Relaxed point defects in SrLa2Se4 (I-42d)

Each is one defect in a periodic cell, named by the atoms that it adds and removes. Nearby atoms may have rearranged, and its site needn't be the most stable one. Unless it was free, the lattice is the bulk crystal's, which may come from another functional.

K in place of one Sr atom (KLa16Se32Sr7, charge +1), loosely relaxed in r2SCAN:
56
Lattice="0 -9.1761 9.1492 9.1761 0 9.1492 -9.1761 0 9.1492" pbc="T T T"
Se -0.623 -1.039 2.93
La -1.156 -2.259 5.822
Se 1.619 -0.718 6.352
Sr -4.589 -0.026 6.861
Se -3.893 -3.001 7.355
La 2.271 -3.424 8.001
Se 0.73 -6.14 8.71
Se -0.697 -2.973 8.655
Sr 0.002 0 9.187
Se -6.094 -0.732 9.678
Se 2.966 -0.719 9.655
La 5.668 -2.261 10.176
La -3.394 -2.282 10.259
Se -2.982 -5.25 10.918
Se -6.191 -3.927 10.917
Se 2.989 -3.931 10.902
Sr -0.007 -4.555 11.434
Se -0.663 -1.605 11.973
Se 0.623 -8.135 12.079
La -2.497 -7.882 12.62
La -6.679 -1.294 12.619
La 2.304 -1.224 12.572
Se 3.768 -7.551 13.124
Se 5.412 -1.625 13.124
Se -5.357 -7.585 13.219
Se -3.818 -1.592 13.219
Sr -4.587 -4.589 13.729
Sr 4.59 -4.588 13.7
Se -1.569 -5.277 14.214
Se 7.588 -5.23 14.237
Se -7.604 -3.901 14.212
Se 1.591 -3.949 14.236
La -8.026 -6.904 14.917
La -1.15 -2.274 14.917
La 1.158 -6.92 14.974
Se 1.632 -0.722 15.436
Se -1.617 -8.46 15.502
Sr 4.592 -9.15 16.012
Se -5.244 -6.186 16.473
Se 3.895 -6.174 16.504
Se -3.931 -2.991 16.473
La -2.271 -5.754 17.15
La 6.896 -5.808 17.164
La 2.282 -3.37 17.164
Se 0.699 -6.204 17.805
Se -0.728 -3.037 17.858
K 0.001 0 18.187
Se -2.963 -8.459 18.802
Se 6.098 -8.447 18.827
La -5.664 -6.917 19.324
La 3.402 -6.897 19.407
Se -2.985 -5.245 20.052
Sr 0.01 -4.62 20.583
Se 0.665 -7.571 21.12
La -2.302 -7.954 21.72
Se -1.629 -8.456 24.583

K in place of one Sr atom (KLa32Se64Sr15, charge -1), relaxed in r2SCAN:
112
Lattice="9.1761 9.1761 -9.1492 9.1761 9.1761 9.1492 9.1761 -9.1761 -9.1492" pbc="T T T"
Se 19.048 1.628 -15.449
La 16.074 1.169 -14.893
Se 14.434 -1.611 -14.252
Sr 13.767 4.583 -13.725
Se 16.75 3.909 -13.197
La 19.544 2.296 -12.573
Se 16.748 0.686 -11.964
Sr 13.77 0.002 -11.443
Se 14.443 -2.984 -10.913
Se 13.081 2.984 -10.92
Se 14.454 6.184 -10.924
Se 23.615 6.205 -10.917
La 11.462 -3.411 -10.287
La 16.055 3.406 -10.291
La 11.461 5.795 -10.28
La 20.646 5.771 -10.285
Se 9.883 -6.105 -9.676
Se 9.873 2.958 -9.671
Se 19.03 2.982 -9.664
Se 17.671 6.193 -9.671
Sr 9.176 0 -9.144
Se 12.159 -0.681 -8.628
Se 15.369 0.677 -8.635
Se 12.247 8.469 -8.62
Se 21.311 8.479 -8.626
La 14.946 -2.298 -8.004
La 12.583 2.295 -8.013
La 14.941 6.888 -8.012
La 24.149 6.891 -8.016
Se 12.167 -3.898 -7.374
Se 15.367 3.908 -7.384
Se 12.147 5.264 -7.379
Se 21.335 5.271 -7.378
Sr 9.186 -4.586 -6.858
Sr 9.166 4.587 -6.858
Sr 18.353 4.583 -6.854
Se 8.495 -1.607 -6.338
Se 9.856 1.608 -6.338
Se 19.038 1.605 -6.332
Se 8.48 7.55 -6.298
Se 17.667 7.569 -6.343
Se 19.036 10.784 -6.343
La 11.472 -1.178 -5.719
La 6.88 1.178 -5.719
La 16.056 1.191 -5.727
La 11.454 8.009 -5.743
La 20.638 7.993 -5.714
La 16.065 10.359 -5.714
Se 5.276 -1.611 -5.1
Se 14.443 -1.602 -5.098
Se 13.076 1.612 -5.101
Se 14.442 7.573 -5.101
Se 13.093 10.788 -5.103
Se 22.262 10.78 -5.101
Sr 13.76 4.593 -4.574
Se 10.787 -3.899 -4.047
Se 7.565 3.899 -4.047
Se 16.741 3.918 -4.047
Se 10.778 5.268 -4.05
Se 19.955 5.267 -4.049
Se 16.75 13.086 -4.05
La 7.999 -2.294 -3.43
La 10.354 2.296 -3.429
La 19.52 2.279 -3.402
La 7.985 6.88 -3.423
La 17.169 6.89 -3.434
La 19.536 11.462 -3.434
Se 16.725 0.696 -2.852
Se 10.784 -0.68 -2.811
Se 7.568 0.681 -2.81
Se 10.78 8.49 -2.815
Se 19.961 8.491 -2.804
Se 16.745 9.86 -2.805
Sr 4.589 -0.01 -2.287
Sr 13.764 0.01 -2.288
Sr 13.759 9.176 -2.294
Se 3.912 2.973 -1.769
Se 13.075 2.992 -1.773
Se 14.447 6.193 -1.769
Se 13.083 12.161 -1.763
La 6.881 3.407 -1.135
La 16.069 3.381 -1.132
La 11.473 5.77 -1.144
La 16.066 12.586 -1.139
Se 9.857 2.984 -0.521
Se 8.498 6.195 -0.515
Se 17.654 6.219 -0.521
Se 17.645 15.281 -0.527
K -0.001 0 0
Sr 9.176 0 -0.003
Sr 9.176 9.176 0.003
Se 6.218 0.697 0.524
Se 15.281 0.708 0.529
Se 12.159 8.498 0.514
Se 15.368 9.858 0.522
La 3.381 2.286 1.131
La 12.586 2.287 1.137
La 14.946 6.882 1.138
La 12.582 11.473 1.146
Se 6.194 3.905 1.772
Se 15.381 3.912 1.768
Se 12.161 5.268 1.763
Se 15.361 13.074 1.773
Sr 9.176 4.595 2.296
Se 8.489 7.572 2.818
La 11.472 7.984 3.422
Se 13.084 10.778 4.052
Sr 4.593 4.593 4.578
Sr 13.76 13.76 4.576
Se 10.787 5.26 5.104
La 8.007 6.898 5.746
Se 10.803 8.48 6.298
